Relaxed crystal structures

KLaHf2Te2O12 (P-3), relaxed in r2SCAN:
{"group": "P-3", "cell": {"a": 5.395, "c": 10.92}, "sites": [["K", "1a", 0, 0, 0], ["La", "1b", 0, 0, 0.5], ["Hf", "2d", "1/3", "2/3", 0.2568], ["Te", "2d", "2/3", "1/3", 0.2651], ["O", "6g", 0.3921, 0.0224, 0.1686], ["O", "6g", 0.3841, 0.362, 0.368]]}

KYHf2Te2O12 (P-3), relaxed in r2SCAN:
{"group": "P-3", "cell": {"a": 5.376, "c": 10.57}, "sites": [["K", "1a", 0, 0, 0], ["Y", "1b", 0, 0, 0.5], ["Hf", "2d", "1/3", "2/3", 0.268], ["Te", "2d", "2/3", "1/3", 0.2726], ["O", "6g", 0.3956, 0.0194, 0.1733], ["O", "6g", 0.3696, 0.3425, 0.3773]]}

KY3Hf4Sb2Te2O24 (P-3), relaxed in r2SCAN:
{"group": "P-3", "cell": {"a": 5.357, "c": 20.21}, "sites": [["K", "1a", 0, 0, 0], ["Y", "2c", 0, 0, 0.2627], ["Y", "1b", 0, 0, 0.5], ["Hf", "2d", "1/3", "2/3", 0.1405], ["Te", "2d", "2/3", "1/3", 0.1433], ["Hf", "2d", "2/3", "1/3", 0.381], ["Sb", "2d", "1/3", "2/3", 0.3815], ["O", "6g", 0.3942, 0.0199, 0.0912], ["O", "6g", 0.3695, 0.3435, 0.1981], ["O", "6g", 0.637, 0.6516, 0.3276], ["O", "6g", 0.6372, 0.9866, 0.435]]}

KLa3Hf4Sb2Te2O24 (P-3), relaxed in r2SCAN:
{"group": "P-3", "cell": {"a": 5.395, "c": 21.215}, "sites": [["K", "1a", 0, 0, 0], ["La", "2c", 0, 0, 0.2572], ["La", "1b", 0, 0, 0.5], ["Hf", "2d", "1/3", "2/3", 0.1321], ["Te", "2d", "2/3", "1/3", 0.1366], ["Hf", "2d", "2/3", "1/3", 0.3786], ["Sb", "2d", "1/3", "2/3", 0.3788], ["O", "6g", 0.3918, 0.0227, 0.0869], ["O", "6g", 0.3853, 0.3636, 0.1896], ["O", "6g", 0.6261, 0.6399, 0.3266], ["O", "6g", 0.6247, 0.9869, 0.4309]]}

CsLa3Hf4Sb2Te2O24 (P-3), relaxed in r2SCAN:
{"group": "P-3", "cell": {"a": 5.4, "c": 22.101}, "sites": [["Cs", "1a", 0, 0, 0], ["La", "2c", 0, 0, 0.2673], ["La", "1b", 0, 0, 0.5], ["Hf", "2d", "1/3", "2/3", 0.1477], ["Te", "2d", "2/3", "1/3", 0.1511], ["Hf", "2d", "2/3", "1/3", 0.3836], ["Sb", "2d", "1/3", "2/3", 0.3838], ["O", "6g", 0.3963, 0.0213, 0.1032], ["O", "6g", 0.3845, 0.3616, 0.2022], ["O", "6g", 0.6257, 0.6396, 0.3337], ["O", "6g", 0.6247, 0.9869, 0.4338]]}

RbLa3Hf4Sb2Te2O24 (P-3), relaxed in r2SCAN:
{"group": "P-3", "cell": {"a": 5.398, "c": 21.624}, "sites": [["Rb", "1a", 0, 0, 0], ["La", "2c", 0, 0, 0.262], ["La", "1b", 0, 0, 0.5], ["Hf", "2d", "1/3", "2/3", 0.1395], ["Te", "2d", "2/3", "1/3", 0.1434], ["Hf", "2d", "2/3", "1/3", 0.3809], ["Sb", "2d", "1/3", "2/3", 0.3812], ["O", "6g", 0.3943, 0.0219, 0.0945], ["O", "6g", 0.3848, 0.3624, 0.1955], ["O", "6g", 0.6259, 0.6397, 0.33], ["O", "6g", 0.6247, 0.9869, 0.4323]]}

RbLa3Hf4Ta2Te2O24 (P-3), relaxed in r2SCAN:
{"group": "P-3", "cell": {"a": 5.396, "c": 21.565}, "sites": [["Rb", "1a", 0, 0, 0], ["La", "2c", 0, 0, 0.2627], ["La", "1b", 0, 0, 0.5], ["Hf", "2d", "1/3", "2/3", 0.1399], ["Te", "2d", "2/3", "1/3", 0.1439], ["Hf", "2d", "2/3", "1/3", 0.3812], ["Ta", "2d", "1/3", "2/3", 0.3817], ["O", "6g", 0.394, 0.0221, 0.0948], ["O", "6g", 0.385, 0.3628, 0.1961], ["O", "6g", 0.6267, 0.6393, 0.3306], ["O", "6g", 0.6251, 0.9882, 0.4325]]}

RbSm3Hf4Sb2Te2O24 (P-3), relaxed in r2SCAN:
{"group": "P-3", "cell": {"a": 5.376, "c": 21.018}, "sites": [["Rb", "1a", 0, 0, 0], ["Sm", "2c", 0, 0, 0.2652], ["Sm", "1b", 0, 0, 0.5], ["Hf", "2d", "1/3", "2/3", 0.1445], ["Te", "2d", "2/3", "1/3", 0.1474], ["Hf", "2d", "2/3", "1/3", 0.3824], ["Sb", "2d", "1/3", "2/3", 0.3827], ["O", "6g", 0.3955, 0.0204, 0.0972], ["O", "6g", 0.3759, 0.351, 0.2006], ["O", "6g", 0.6322, 0.6464, 0.3306], ["O", "6g", 0.6318, 0.9866, 0.4347]]}

RbLa3Hf4Sb2Te2O24 (P1), relaxed in r2SCAN:
{"group": "P1", "cell": {"a": 11.17, "b": 7.713, "c": 5.666, "alpha": 90.03, "beta": 90.09, "gamma": 89.96}, "sites": [["Rb", "1a", 0.0346, 0.2501, 0.5321], ["La", "1a", 0.4572, 0.7505, 0.0486], ["La", "1a", 0.9629, 0.748, 0.46], ["La", "1a", 0.5416, 0.2498, 0.9583], ["Hf", "1a", 0.146, 1.0073, 0.0495], ["Hf", "1a", 0.6454, 0.9957, 0.4565], ["Hf", "1a", 0.3533, 0.4952, 0.5464], ["Hf", "1a", 0.852, 0.4904, 0.9495], ["Te", "1a", 0.8594, -0.0065, 0.9581], ["Te", "1a", 0.137, 0.5091, 0.0457], ["Sb", "1a", 0.3608, 0.0015, 0.5488], ["Sb", "1a", 0.6401, 0.5018, 0.4563], ["O", "1a", 0.9648, 0.0175, 0.2228], ["O", "1a", 0.5193, 0.9654, 0.73], ["O", "1a", 0.031, 0.5529, 0.7823], ["O", "1a", 0.4818, 0.4636, 0.2772], ["O", "1a", 0.0096, 0.9503, 0.7924], ["O", "1a", 0.476, 0.0363, 0.2737], ["O", "1a", 0.9837, 0.484, 0.2091], ["O", "1a", 0.5276, 0.535, 0.7341], ["O", "1a", 0.2174, 0.0412, 0.3701], ["O", "1a", 0.2883, 0.9415, 0.8562], ["O", "1a", 0.7938, 0.5512, 0.6139], ["O", "1a", 0.708, 0.4399, 0.1458], ["O", "1a", 0.7877, 0.9365, 0.6586], ["O", "1a", 0.7099, 0.0431, 0.117], ["O", "1a", 0.217, 0.4586, 0.3348], ["O", "1a", 0.2843, 0.5551, 0.8811], ["O", "1a", 0.1425, 0.2672, 0.9768], ["O", "1a", 0.3635, 0.7549, 0.4542], ["O", "1a", 0.8454, 0.7546, 0.0545], ["O", "1a", 0.6447, 0.2555, 0.5565], ["O", "1a", 0.8652, 0.2327, -0.1168], ["O", "1a", 0.6229, 0.743, 0.3529], ["O", "1a", 0.128, 0.745, 1.1527], ["O", "1a", 0.3772, 0.2434, 0.6558]]}

KLaHf2Te2O12 (Pc), relaxed in r2SCAN:
{"group": "Pc", "cell": {"a": 5.71, "b": 11.106, "c": 9.555, "beta": 126.56}, "sites": [["K", "2a", 0, 0.209, 0], ["La", "2a", 0.4245, 0.2879, 0.5016], ["Hf", "2a", 0.1759, 0.3954, 0.7602], ["Hf", "2a", 0.7529, 0.1046, 0.2434], ["Te", "2a", 0.2522, 0.1127, 0.7431], ["Te", "2a", 0.677, 0.391, 0.255], ["O", "2a", 0.0148, 0.4032, 0.4949], ["O", "2a", 0.0318, 0.0264, 0.2029], ["O", "2a", 0.1199, 0.1234, 0.505], ["O", "2a", 0.3582, 0.3842, 0.0164], ["O", "2a", 0.4259, 0.1125, 0.9852], ["O", "2a", 0.4405, 0.4634, 0.3138], ["O", "2a", 0.4504, 0.2654, 0.7703], ["O", "2a", 0.5516, 0.2406, 0.2974], ["O", "2a", 0.5839, 0.0285, 0.7916], ["O", "2a", 0.7859, 0.4582, 0.7062], ["O", "2a", 0.915, 0.285, 0.2276], ["O", "2a", 0.9509, 0.2239, 0.7013]]}
